Relaxed crystal structures

HgCr2Se4 (Fd-3m), relaxed in r2SCAN+rVV10:
{"group": "Fd-3m", "origin": 2, "cell": {"a": 10.775}, "sites": [["Hg", "8a", 0.125, 0.125, 0.125], ["Cr", "16d", 0.5, 0.5, 0.5], ["Se", "32e", 0.2652, 0.2652, 0.2652]]}

Li2CrSe2 (I-42d), relaxed in r2SCAN+rVV10:
{"group": "I-42d", "cell": {"a": 6.188, "c": 11.164}, "sites": [["Cr", "4a", 0, 0, 0], ["Li", "8c", 0, 0, 0.2752], ["Se", "8d", 0.2192, 0.25, 0.125]]}

Cr2SeBr3 (Cc), relaxed in r2SCAN+rVV10:
{"group": "Cc", "cell": {"a": 10.35, "b": 10.286, "c": 7.378, "beta": 131.24}, "sites": [["Cr", "4a", 0, 0.002, 0], ["Cr", "4a", 0.2387, 0.2438, 0.4865], ["Se", "4a", 0.2149, 0.0047, 0.4499], ["Br", "4a", 0.0025, 0.2437, 0.5072], ["Br", "4a", 0.2541, 0.4956, 0.5161], ["Br", "4a", 0.4736, 0.2523, 0.4634]]}

Cr3O(SeO3)2F5 (P1), relaxed in r2SCAN+rVV10:
{"group": "P1", "cell": {"a": 6.426, "b": 6.415, "c": 6.298, "alpha": 106.65, "beta": 108.67, "gamma": 107.08}, "sites": [["Cr", "1a", 0.98, 0.51, 0.51], ["Cr", "1a", 0.5062, 0.996, 0.526], ["Cr", "1a", 0.5216, 0.5078, 1.0358], ["Se", "1a", 0.3266, 0.338, 0.3624], ["Se", "1a", 0.8936, 0.8823, 0.9105], ["O", "1a", 0.0425, 0.3295, 0.2665], ["O", "1a", 0.2469, 0.0601, 0.3605], ["O", "1a", 0.324, 0.2573, 0.0746], ["O", "1a", 0.9661, 0.6518, 0.802], ["O", "1a", 0.7702, 0.9216, 0.6554], ["O", "1a", 0.6428, 0.7464, 0.9453], ["O", "1a", 0.7826, 0.5754, 0.3015], ["F", "1a", 0.2723, 0.7849, 0.5944], ["F", "1a", 0.5865, 0.2716, 0.8247], ["F", "1a", 0.2162, 0.4188, 0.7323], ["F", "1a", 0.7152, 0.2181, 0.4437], ["F", "1a", 0.418, 0.7205, 0.2233]]}

Cr(SeO3)2 (P21/c), relaxed in r2SCAN+rVV10:
{"group": "P2_1/n", "cell": {"a": 4.912, "b": 6.106, "c": 7.7, "beta": 91.81}, "sites": [["Cr", "2b", 0.5, 0, 0], ["Se", "4e", 0.0231, 0.0226, 0.2635], ["O", "4e", 0.6901, 0.0806, 0.2136], ["O", "4e", 0.1841, 0.1321, 0.0845], ["O", "4e", 0.1067, 0.2187, 0.4134]]}

CrO(SeO4) (C2/c), relaxed in r2SCAN+rVV10:
{"group": "C2/c", "cell": {"a": 6.533, "b": 8.357, "c": 6.828, "beta": 113.48}, "sites": [["Cr", "4b", 0, 0.5, 0], ["Se", "4e", 0, 0.1781, 0.25], ["O", "8f", 0.1881, 0.0638, 0.428], ["O", "8f", 0.1153, 0.2861, 0.1185], ["O", "4e", 0, 0.5557, 0.25]]}
